Relaxed structures from a DFT study of interstitial Ti in Si (Fd-3m)

They can include metastable forms and reference structures, such as a clean host or a free molecule. Learned potentials proposed many of the starting structures, and made any amorphous part.

A periodic cell (Si256Ti, charge +2, net moment 2 μB), relaxed in HSE06:
257
Lattice="-10.8781 10.8781 10.8781 10.8781 -10.8781 10.8781 10.8781 10.8781 -10.8781" pbc="T T T"
Si 10.891 8.155 -8.156
Si 8.232 10.875 -8.161
Si 6.879 9.438 -6.764
Si 10.883 5.433 -5.434
Si 8.209 8.107 -5.373
Si 5.42 10.897 -5.408
Si 6.783 6.778 -4.058
Si 12.24 6.801 -4.081
Si 9.538 9.534 -4.058
Si 6.811 12.25 -4.073
Si 4.095 14.985 -4.052
Si 5.44 2.717 -2.718
Si 2.721 5.438 -2.718
Si 8.163 5.429 -2.709
Si 13.599 5.441 -2.721
Si 5.44 8.159 -2.708
Si 10.887 8.154 -2.709
Si 2.72 10.879 -2.709
Si 8.157 10.877 -2.709
Si 5.437 13.596 -2.709
Si 2.713 16.333 -2.704
Si 4.08 1.358 -1.36
Si 9.514 1.364 -1.361
Si 14.939 1.378 -1.38
Si 1.361 4.078 -1.358
Si 6.795 4.076 -1.356
Si 12.23 4.086 -1.368
Si 4.074 6.798 -1.356
Si 9.516 6.8 -1.357
Si 1.357 9.515 -1.356
Si 6.798 9.519 -1.351
Si 4.079 12.237 -1.351
Si 1.361 14.956 -1.356
Si 0.013 0.002 -0.004
Si 5.438 -0.001 -0.001
Si 10.867 -0.001 0.001
Si 2.723 2.721 -0.001
Si 8.155 2.718 0.003
Si 13.59 2.727 -0.009
Si 0.009 5.449 -0.005
Si 5.439 5.44 0.001
Si 10.877 5.44 0.001
Si 2.72 8.161 0.003
Si 8.159 8.157 0.004
Si 0 10.879 0.001
Si 5.439 10.878 0.006
Si 2.719 13.598 0.005
Si 8.155 13.596 0.003
Si 0.002 16.315 0.003
Si 12.231 1.372 1.347
Si 17.755 1.396 1.281
Si 14.945 4.087 1.346
Si -1.338 20.374 1.338
Si 4.082 -1.358 1.362
Si 9.509 -1.359 1.36
Si 1.368 1.36 1.36
Si 6.795 1.359 1.36
Si -1.34 4.1 1.375
Si 4.08 4.08 1.36
Si 9.514 4.081 1.357
Si 1.362 6.803 1.364
Si 6.798 6.798 1.36
Si 12.235 6.802 1.357
Si -1.36 9.519 1.36
Si 4.079 9.518 1.363
Si 9.518 9.519 1.36
Si 1.36 12.236 1.361
Si 6.798 12.238 1.363
Si -1.356 14.951 1.358
Si 4.081 14.957 1.361
Si 1.366 17.672 1.358
Si 5.438 -2.72 2.719
Si 10.866 -2.719 2.718
Si 2.725 0.002 2.721
Si 8.152 0 2.719
Si 13.566 0.018 2.738
Ti 16.304 0.012 2.732
Si 0.014 2.723 2.718
Si 5.438 2.72 2.719
Si 10.867 2.718 2.721
Si 16.298 2.753 2.738
Si 2.722 5.441 2.718
Si 8.157 5.439 2.72
Si 13.599 5.45 2.721
Si -0.001 8.16 2.719
Si 5.439 8.158 2.72
Si 10.877 8.16 2.72
Si -2.719 10.878 2.719
Si 2.719 10.877 2.72
Si 8.159 10.878 2.72
Si 0.001 13.594 2.721
Si 5.439 13.598 2.72
Si -2.716 16.304 2.722
Si 2.722 16.316 2.721
Si 4.08 -4.079 4.078
Si 9.514 -4.08 4.084
Si 14.939 -4.1 4.098
Si 1.368 -1.36 4.079
Si 6.795 -1.36 4.079
Si 12.231 -1.373 4.091
Si -1.34 1.378 4.098
Si 4.081 1.362 4.081
Si 9.509 1.359 4.079
Si -4.066 4.087 4.091
Si 1.366 4.084 4.083
Si 6.797 4.079 4.077
Si 12.21 4.107 4.063
Si -1.359 6.803 4.084
Si 4.08 6.799 4.078
Si 9.51 6.807 4.076
Si -4.08 9.521 4.079
Si 1.358 9.519 4.078
Si 6.796 9.52 4.076
Si -1.361 12.237 4.078
Si 4.077 12.24 4.077
Si -4.08 14.949 4.079
Si 1.36 14.956 4.076
Si -1.348 17.664 4.068
Si 14.855 1.464 4.182
Si 5.44 -5.438 5.436
Si 2.723 -2.721 5.44
Si 8.155 -2.717 5.438
Si 13.59 -2.728 5.446
Si 0.014 -0.001 5.442
Si 5.438 -0.001 5.439
Si 10.867 0.001 5.437
Si -2.712 2.727 5.446
Si 2.722 2.72 5.44
Si 8.153 2.72 5.439
Si 0.001 5.441 5.437
Si 5.437 5.437 5.436
Si 10.862 5.455 5.445
Si -2.723 8.162 5.438
Si 2.718 8.158 5.435
Si 8.153 8.163 5.438
Si -5.439 10.879 5.439
Si -0.002 10.877 5.436
Si 5.437 10.88 5.433
Si -2.719 13.593 5.44
Si 2.718 13.598 5.436
Si -5.438 16.303 5.442
Si 13.508 2.808 5.528
Si 6.794 -4.075 6.796
Si 12.23 -4.087 6.806
Si 4.08 -1.359 6.8
Si 9.514 -1.363 6.801
Si 14.945 -1.373 6.805
Si 12.209 1.343 6.827
Si 1.366 1.363 6.803
Si 6.797 1.358 6.798
Si -1.353 4.086 6.806
Si 4.082 4.078 6.798
Si 9.514 4.077 6.797
Si -4.077 6.802 6.801
Si 1.361 6.801 6.797
Si 6.8 6.794 6.792
Si 12.239 6.803 6.797
Si -6.797 9.519 6.798
Si -1.365 9.522 6.795
Si 4.079 9.519 6.79
Si 9.522 9.516 6.792
Si -4.08 12.237 6.8
Si 1.355 12.241 6.792
Si 6.798 12.238 6.79
Si -6.803 14.951 6.803
Si -1.362 14.955 6.798
Si 4.075 14.962 6.792
Si 8.163 -5.429 8.149
Si -0.011 8.154 8.149
Si 5.436 8.155 8.145
Si 2.716 10.877 8.144
Si 8.162 10.88 8.145
Si 5.44 13.601 8.144
Si 10.883 -8.154 8.153
Si 5.439 -2.718 8.159
Si 10.877 -2.718 8.159
Si 2.722 -0.001 8.16
Si 8.157 0.001 8.158
Si 0.001 2.718 8.16
Si 5.437 2.716 8.157
Si 10.862 2.726 8.174
Si -2.721 5.44 8.159
Si 2.714 5.433 8.153
Si 8.155 5.437 8.156
Si -5.441 8.16 8.159
Si 10.88 8.161 8.157
Si -8.156 10.879 8.157
Si -2.721 10.878 8.16
Si -0.002 13.596 8.157
Si 6.783 -6.778 9.498
Si 4.074 -4.075 9.517
Si 9.517 -4.077 9.52
Si 1.362 -1.356 9.523
Si 6.798 -1.359 9.518
Si -1.359 1.364 9.523
Si 4.08 1.359 9.519
Si 9.51 1.356 9.526
Si -4.077 4.081 9.522
Si 1.36 4.077 9.52
Si 6.8 4.073 9.514
Si -6.796 6.807 9.526
Si -1.363 6.8 9.52
Si 4.09 6.786 9.506
Si 9.528 6.789 9.508
Si -9.512 9.516 9.514
Si -4.08 9.519 9.518
Si 1.338 9.534 9.498
Si 6.82 9.496 9.495
Si 8.209 -8.093 10.827
Si 2.652 8.107 10.827
Si 5.441 10.875 10.805
Si 5.44 -5.428 10.878
Si 2.72 -2.717 10.881
Si 8.159 -2.715 10.877
Si -0.002 -0.001 10.879
Si 5.439 0 10.877
Si 2.718 2.715 10.877
Si 8.153 2.718 10.883
Si -5.441 5.439 10.88
Si -0.011 5.429 10.873
Si 5.436 5.426 10.874
Si 8.169 8.147 10.867
Si -8.158 8.163 10.883
Si -2.724 8.157 10.877
Si 6.798 -4.071 12.238
Si 4.079 -1.357 12.237
Si 1.358 1.359 12.238
Si 6.796 1.357 12.24
Si -1.365 4.076 12.242
Si 4.079 4.071 12.238
Si -4.08 6.798 12.239
Si 6.82 6.776 12.216
Si 4.044 9.438 12.157
Si 1.338 6.778 12.253
Si 8.158 -5.428 13.596
Si 5.439 -2.713 13.597
Si 2.719 0 13.597
Si -0.002 2.717 13.596
Si 5.437 2.714 13.599
Si -2.721 5.44 13.597
Si 2.716 5.425 13.596
Si 5.441 8.085 13.595
Si 4.079 -4.071 14.957
Si 1.36 -1.359 14.955
Si -1.361 1.358 14.956
Si 4.077 1.357 14.959
Si -4.08 4.08 14.957
Si 1.355 4.073 14.961
Si 5.437 -5.429 16.316
Si 2.719 -2.715 16.318
Si 0.001 0.001 16.314
Si -2.719 2.721 16.313
Si 2.718 2.716 16.318
Si -0.002 5.438 16.316
Si 1.36 1.356 17.676
Si -1.362 4.078 17.675
Si -1.347 1.349 20.384

A periodic cell (Si256Ti, charge +1, net moment 3 μB), relaxed in HSE06:
257
Lattice="-10.8781 10.8781 10.8781 10.8781 -10.8781 10.8781 10.8781 10.8781 -10.8781" pbc="T T T"
Si 9.518 9.518 -9.518
Si 10.878 8.16 -8.159
Si 8.159 10.878 -8.16
Si 9.519 6.801 -6.8
Si 6.8 9.518 -6.801
Si 9.518 12.236 -6.799
Si 10.876 5.443 -5.436
Si 8.162 8.161 -5.443
Si 5.441 10.88 -5.443
Si 9.519 4.081 -4.078
Si 14.96 4.088 -4.071
Si 6.807 6.796 -4.087
Si 12.237 6.801 -4.078
Si 9.52 9.518 -4.08
Si 6.8 12.237 -4.08
Si 5.438 2.718 -2.718
Si 10.876 2.722 -2.715
Si 16.316 2.718 -2.717
Si 8.16 5.44 -2.718
Si 13.595 5.443 -2.716
Si 5.455 8.171 -2.736
Si 10.878 8.16 -2.719
Si 2.731 10.89 -2.728
Si 8.163 10.88 -2.722
Si 5.443 13.603 -2.724
Si 2.721 16.322 -2.722
Si 4.079 1.358 -1.36
Si 9.519 1.358 -1.358
Si 14.957 1.36 -1.357
Si 6.807 4.071 -1.362
Si 12.237 4.08 -1.358
Si 17.675 4.078 -1.359
Si 4.13 6.747 -1.411
Si 9.52 6.799 -1.359
Si 6.807 9.52 -1.361
Si 4.085 12.244 -1.365
Si 1.361 14.966 -1.361
Si 2.786 8.092 -0.067
Si 0 -0.001 0.001
Si 5.438 0 0.001
Si 10.878 0 0.002
Si 16.316 -0.001 0
Si 2.719 2.716 0.001
Si 8.162 2.716 0.003
Si 13.596 2.719 0
Si 19.033 2.715 -0.002
Si 5.455 5.422 0.012
Si 10.878 5.44 0.001
Si 16.312 5.436 -0.002
Si 8.162 8.159 0.001
Si 5.448 10.89 -0.012
Si 2.731 13.607 -0.012
Si 0 16.321 0.001
Si 4.079 -1.36 1.36
Si 9.518 -1.36 1.36
Si 14.957 -1.36 1.36
Si 1.359 1.357 1.36
Si 6.799 1.358 1.36
Si 12.237 1.359 1.36
Si 17.675 1.358 1.36
Si 4.08 4.071 1.361
Si 9.52 4.078 1.36
Si 14.955 4.078 1.36
Si 1.359 6.753 1.36
Si 6.807 6.798 1.361
Si 12.237 6.799 1.36
Ti 1.359 9.518 1.36
Si 4.124 9.519 1.36
Si 9.521 9.518 1.36
Si 6.807 12.239 1.359
Si 1.359 12.284 1.36
Si -1.361 14.966 1.361
Si 4.08 14.966 1.359
Si 1.359 17.68 1.36
Si 5.438 -2.719 2.718
Si 10.878 -2.719 2.718
Si 16.316 -2.718 2.72
Si 2.719 -0.001 2.719
Si 8.159 -0.001 2.719
Si 13.597 0 2.718
Si 0 2.715 2.719
Si 5.441 2.715 2.722
Si 10.879 2.719 2.719
Si 16.313 2.716 2.717
Si 2.731 5.43 2.732
Si 8.162 5.436 2.722
Si 13.597 5.44 2.718
Si 5.447 8.147 2.731
Si 10.879 8.159 2.719
Si -2.729 10.89 2.732
Si 8.162 10.878 2.719
Si -0.012 13.607 2.732
Si 5.455 13.614 2.708
Si -2.723 16.322 2.722
Si 2.719 16.321 2.719
Si -0.067 8.092 2.787
Si 2.786 10.945 2.787
Si 4.079 -4.077 4.079
Si 9.519 -4.078 4.078
Si 14.957 -4.079 4.078
Si 1.359 -1.36 4.079
Si 6.797 -1.36 4.077
Si 12.237 -1.36 4.076
Si 4.077 1.358 4.078
Si 9.518 1.36 4.077
Si 14.955 1.358 4.078
Si 1.361 4.071 4.08
Si 6.8 4.078 4.079
Si 12.237 4.08 4.077
Si 17.668 4.071 4.082
Si -1.412 6.747 4.131
Si 4.085 6.793 4.085
Si 9.52 6.8 4.078
Si 14.955 6.799 4.079
Si 1.359 9.518 4.125
Si 6.807 9.517 4.08
Si -1.366 12.244 4.085
Si 4.13 12.29 4.131
Si 1.358 14.966 4.08
Si 5.438 -5.437 5.438
Si 16.316 -5.438 5.437
Si 2.718 -2.719 5.439
Si 8.155 -2.722 5.435
Si 13.597 -2.719 5.435
Si 0.001 0 5.439
Si 5.435 -0.003 5.435
Si 10.878 0 5.435
Si -2.719 2.718 5.438
Si 2.721 2.715 5.442
Si 8.159 2.718 5.437
Si 13.599 2.722 5.435
Si 5.443 5.434 5.444
Si 10.88 5.443 5.435
Si 2.731 8.147 5.448
Si 8.162 8.157 5.442
Si -5.444 10.88 5.442
Si -0.012 10.89 5.448
Si -2.725 13.603 5.444
Si 0.011 5.422 5.456
Si -2.737 8.171 5.456
Si 5.455 10.866 5.456
Si 2.707 13.614 5.456
Si 9.519 -6.8 6.798
Si 6.797 -4.078 6.798
Si 12.236 -4.08 6.791
Si 4.077 -1.36 6.798
Si 9.517 -1.361 6.791
Si 14.958 -1.358 6.791
Si 1.359 1.358 6.8
Si 6.79 1.363 6.791
Si 12.239 1.361 6.791
Si -1.363 4.071 6.807
Si 4.078 4.078 6.8
Si 9.515 4.088 6.791
Si 14.956 4.081 6.798
Si -4.088 6.796 6.807
Si 1.361 6.798 6.807
Si 6.8 6.8 6.8
Si 12.237 6.801 6.798
Si -6.801 9.518 6.8
Si -1.361 9.52 6.807
Si 4.08 9.517 6.807
Si 9.52 9.518 6.8
Si -4.081 12.237 6.8
Si 1.358 12.239 6.808
Si 6.807 12.241 6.807
Si 13.585 -5.456 8.142
Si 10.866 -2.731 8.15
Si 8.141 -0.012 8.142
Si 10.89 2.736 8.142
Si 8.153 -5.444 8.154
Si 5.434 -2.722 8.156
Si 2.719 -0.001 8.159
Si 0.002 2.716 8.163
Si 5.437 2.718 8.16
Si -2.719 5.44 8.161
Si 2.721 5.436 8.163
Si 8.159 5.441 8.16
Si -5.443 8.161 8.163
Si 0 8.159 8.163
Si 5.441 8.157 8.163
Si 10.879 8.159 8.159
Si -8.16 10.878 8.159
Si -2.723 10.88 8.163
Si 2.719 10.878 8.163
Si 8.162 10.875 8.163
Si 9.519 -9.52 9.52
Si 12.236 -6.807 9.518
Si 4.077 -4.078 9.52
Si 9.512 -4.085 9.513
Si 1.359 -1.36 9.519
Si 6.79 -1.361 9.518
Si 12.238 -1.36 9.473
Si -1.358 1.358 9.52
Si 4.077 1.36 9.519
Si 9.466 1.411 9.467
Si -4.079 4.081 9.519
Si 1.359 4.078 9.521
Si 6.79 4.087 9.516
Si -6.801 6.801 9.52
Si -1.36 6.799 9.521
Si 4.077 6.8 9.52
Si 9.518 6.801 9.519
Si -9.519 9.518 9.519
Si -4.081 9.518 9.521
Si 1.359 9.518 9.522
Si 6.8 9.518 9.521
Si 10.811 0.067 10.812
Si 10.866 -5.448 10.866
Si 2.718 -2.719 10.879
Si 8.149 -2.731 10.867
Si 0.001 0 10.879
Si 5.435 -0.001 10.879
Si -2.716 2.722 10.876
Si 2.719 2.719 10.88
Si 8.142 2.736 10.89
Si -5.437 5.443 10.876
Si 0.001 5.44 10.879
Si 5.435 5.443 10.881
Si -8.159 8.16 10.879
Si -2.719 8.16 10.879
Si 2.719 8.159 10.88
Si 8.159 8.159 10.88
Si 9.517 -6.807 12.237
Si 6.79 -4.08 12.237
Si 4.076 -1.36 12.238
Si 9.472 -1.36 12.238
Si 1.359 1.36 12.238
Si 6.79 1.361 12.24
Si -1.358 4.08 12.238
Si 4.077 4.08 12.238
Si -4.079 6.801 12.238
Si 1.359 6.799 12.238
Si 6.797 6.801 12.238
Si 8.141 -5.456 13.586
Si 5.435 -2.719 13.597
Si 2.718 0 13.597
Si 0 2.719 13.597
Si 5.434 2.722 13.6
Si -2.716 5.443 13.595
Si 2.718 5.44 13.598
Si 1.359 -1.36 14.957
Si 6.79 -1.358 14.959
Si -1.358 1.36 14.958
Si 4.077 1.358 14.956
Si -4.072 4.087 14.96
Si 1.359 4.078 14.956
Si 6.797 4.081 14.957
Si 5.437 -5.438 16.316
Si 2.719 -2.718 16.317
Si 0 -0.001 16.317
Si -2.718 2.718 16.316
Si 2.716 2.716 16.314
Si -0.003 5.436 16.313
Si 1.359 1.358 17.676
Si 4.082 4.071 17.669
Si -0.003 2.715 19.034

A periodic cell (Si256Ti, net moment 2 μB), relaxed in HSE06:
257
Lattice="-10.8781 10.8781 10.8781 10.8781 -10.8781 10.8781 10.8781 10.8781 -10.8781" pbc="T T T"
Si 9.519 9.518 -9.517
Si 10.879 8.158 -8.16
Si 8.158 10.878 -8.159
Si 9.52 6.799 -6.801
Si 14.955 6.798 -6.8
Si 6.799 9.519 -6.799
Si 10.876 5.439 -5.439
Si 8.163 8.16 -5.444
Si 13.594 8.157 -5.441
Si 5.44 10.88 -5.441
Si 9.517 4.081 -4.077
Si 14.956 4.084 -4.074
Si 6.806 6.798 -4.087
Si 12.235 6.799 -4.079
Si 9.519 9.519 -4.08
Si 6.8 12.239 -4.081
Si 4.08 14.959 -4.081
Si 5.437 2.719 -2.717
Si 10.876 2.724 -2.713
Si 16.315 2.718 -2.719
Si 8.159 5.44 -2.718
Si 13.594 5.442 -2.717
Si 5.454 8.172 -2.735
Si 10.877 8.159 -2.719
Si 2.725 10.885 -2.718
Si 8.16 10.88 -2.721
Si 5.441 13.6 -2.722
Si 2.721 16.319 -2.721
Si 4.077 1.36 -1.357
Si 9.519 1.36 -1.357
Si 6.803 4.074 -1.359
Si 12.236 4.082 -1.356
Si 17.675 4.078 -1.36
Si 4.123 6.758 -1.404
Si 9.517 6.8 -1.358
Si 1.368 9.527 -1.37
Si 6.803 9.523 -1.358
Si 4.081 12.241 -1.362
Si 1.364 14.962 -1.358
Si 2.77 8.073 -0.051
Si -0.001 -0.001 0.001
Si 5.436 0 0.003
Si 10.877 -0.001 0.001
Si 2.717 2.721 0.002
Si 8.16 2.717 0.003
Si 13.595 2.718 0
Si 19.033 2.714 -0.002
Si 5.45 5.427 0.012
Si 10.876 5.441 0.003
Si 16.311 5.436 -0.002
Si 8.157 8.16 0.002
Si 5.437 10.885 -0.007
Si 2.725 13.596 -0.007
Si 0 16.317 0.002
Si 1.374 6.732 1.345
Si 4.078 -1.36 1.361
Si 9.519 -1.361 1.361
Si 14.956 -1.361 1.36
Si 1.359 1.359 1.36
Si 6.801 1.356 1.362
Si 12.236 1.359 1.361
Si 17.674 1.357 1.359
Si 4.08 4.073 1.366
Si 9.517 4.08 1.362
Si 14.954 4.077 1.359
Si 6.799 6.803 1.365
Si 12.237 6.8 1.361
Ti 1.349 9.508 1.371
Si 4.089 9.527 1.351
Si 9.518 9.52 1.359
Si 1.368 12.248 1.351
Si 6.802 12.236 1.355
Si -1.357 14.958 1.365
Si 4.077 14.962 1.355
Si 1.361 17.677 1.359
Si 5.438 -2.72 2.719
Si 10.879 -2.718 2.72
Si 16.316 -2.719 2.721
Si 2.718 -0.001 2.72
Si 8.16 -0.003 2.721
Si 13.598 0.001 2.72
Si 0.001 2.719 2.719
Si 5.443 2.714 2.721
Si 10.878 2.719 2.721
Si 16.316 2.719 2.717
Si 2.731 5.429 2.732
Si 8.158 5.439 2.721
Si 13.597 5.44 2.719
Si 5.429 8.157 2.722
Si 10.877 8.16 2.718
Si -2.73 10.89 2.732
Si 8.157 10.877 2.719
Si -0.002 13.589 2.722
Si 5.454 13.613 2.707
Si -2.72 16.317 2.721
Si 2.717 16.317 2.719
Si -0.047 8.112 2.767
Si 2.77 10.929 2.806
Si 9.52 -4.077 4.079
Si 14.955 -4.078 4.08
Si 1.358 -1.36 4.079
Si 6.798 -1.362 4.08
Si 12.239 -1.358 4.079
Si -1.359 1.36 4.078
Si 4.079 1.357 4.079
Si 9.519 1.358 4.08
Si 14.958 1.361 4.078
Si 1.365 4.072 4.083
Si 6.799 4.078 4.08
Si 12.238 4.08 4.079
Si 17.675 4.077 4.079
Si -1.391 6.768 4.11
Si 4.082 6.793 4.085
Si 9.518 6.801 4.077
Si 1.374 9.533 4.149
Si 6.799 9.513 4.076
Si -1.366 12.241 4.085
Si 9.517 12.236 4.078
Si 4.123 12.282 4.12
Si -4.082 14.959 4.08
Si 1.354 14.958 4.076
Si 5.437 -5.439 5.438
Si 10.876 -5.439 5.439
Si 16.315 -5.438 5.439
Si 8.158 -2.721 5.439
Si 13.596 -2.719 5.44
Si 0 0 5.439
Si 5.436 -0.003 5.437
Si 10.879 -0.001 5.44
Si -2.718 2.719 5.438
Si 2.721 2.714 5.443
Si 8.159 2.718 5.439
Si 13.599 2.722 5.437
Si -5.44 5.441 5.438
Si 0.013 5.431 5.448
Si 5.441 5.437 5.442
Si 10.879 5.444 5.434
Si -2.728 8.172 5.448
Si 8.158 8.157 5.439
Si 10.876 10.875 5.438
Si -2.723 13.601 5.442
Si 2.731 8.146 5.45
Si -0.013 10.89 5.45
Si 5.45 10.866 5.451
Si 2.707 13.609 5.451
Si 6.796 -4.08 6.798
Si 12.232 -4.076 6.798
Si 4.075 -1.361 6.796
Si 9.521 -1.365 6.798
Si 14.955 -1.355 6.795
Si 1.36 1.357 6.801
Si 6.793 1.359 6.794
Si 12.242 1.358 6.794
Si -1.36 4.077 6.801
Si 4.079 4.078 6.801
Si 9.517 4.087 6.791
Si -4.082 6.799 6.801
Si 1.365 6.796 6.807
Si 6.799 6.798 6.801
Si 12.238 6.8 6.798
Si -6.803 9.52 6.801
Si -1.363 9.524 6.807
Si 4.081 9.513 6.806
Si 9.518 9.516 6.799
Si -4.081 12.238 6.801
Si 1.354 12.24 6.806
Si 6.803 12.238 6.804
Si 13.585 -5.451 8.147
Si 8.146 -0.012 8.147
Si 10.89 2.735 8.143
Si 8.155 -5.442 8.156
Si 5.433 -2.721 8.154
Si 10.876 -2.721 8.168
Si 2.719 -0.002 8.161
Si 0.002 2.719 8.159
Si 5.438 2.718 8.161
Si -2.719 5.441 8.159
Si 2.721 5.435 8.165
Si 8.159 5.44 8.16
Si -5.44 8.161 8.159
Si 0 8.16 8.159
Si 5.443 8.157 8.165
Si 10.878 8.158 8.159
Si -8.162 10.878 8.161
Si -2.724 10.88 8.165
Si 2.717 10.877 8.158
Si 8.161 10.875 8.162
Si 12.232 -6.805 9.517
Si 4.076 -4.078 9.518
Si 9.512 -4.085 9.515
Si 1.359 -1.361 9.52
Si 6.792 -1.365 9.517
Si -1.359 1.361 9.517
Si 4.079 1.358 9.521
Si 9.477 1.404 9.474
Si -4.079 4.081 9.517
Si 1.36 4.077 9.522
Si 6.793 4.084 9.519
Si -6.798 6.8 9.517
Si -1.359 6.8 9.519
Si 4.079 6.8 9.521
Si 9.519 6.798 9.52
Si -9.52 9.518 9.52
Si -4.082 9.52 9.522
Si 1.359 9.518 9.52
Si 6.801 9.517 9.522
Si 4.077 12.236 9.518
Si 10.792 0.052 10.827
Si 10.865 -5.449 10.866
Si 2.718 -2.72 10.879
Si 8.148 -2.732 10.866
Si -0.001 0.001 10.877
Si 5.44 -0.002 10.88
Si -2.718 2.721 10.876
Si 2.719 2.717 10.881
Si 8.146 2.731 10.891
Si -5.438 5.441 10.876
Si 0 5.439 10.879
Si 5.436 5.442 10.882
Si -8.158 8.159 10.877
Si -2.72 8.159 10.879
Si 2.718 8.159 10.879
Si 8.16 8.157 10.881
Si 5.437 10.876 10.878
Si 9.515 -6.806 12.232
Si 6.791 -4.082 12.232
Si 4.077 -1.36 12.238
Si 9.451 -1.345 12.223
Si 1.359 1.359 12.239
Si 6.792 1.361 12.244
Si -1.36 4.08 12.237
Si 4.075 4.082 12.24
Si -4.079 6.799 12.237
Si 1.358 6.8 12.239
Si 6.799 6.799 12.24
Si 8.15 -5.447 13.584
Si 5.438 -2.718 13.597
Si 2.718 -0.001 13.598
Si -0.002 2.719 13.597
Si 5.433 2.724 13.599
Si -2.715 5.444 13.596
Si 2.716 5.441 13.599
Si 4.079 -4.078 14.956
Si 1.359 -1.361 14.957
Si 6.791 -1.354 14.961
Si 4.076 1.36 14.957
Si -4.073 4.087 14.958
Si 1.357 4.079 14.958
Si 2.719 -2.719 16.317
Si 5.432 0.002 16.321
Si -2.72 2.718 16.316
Si 2.716 2.717 16.315
Si 1.357 1.356 17.674
Si -1.361 4.078 17.676
Si 4.078 4.074 17.672
Si -0.002 2.714 19.032
Si -1.36 1.357 20.396
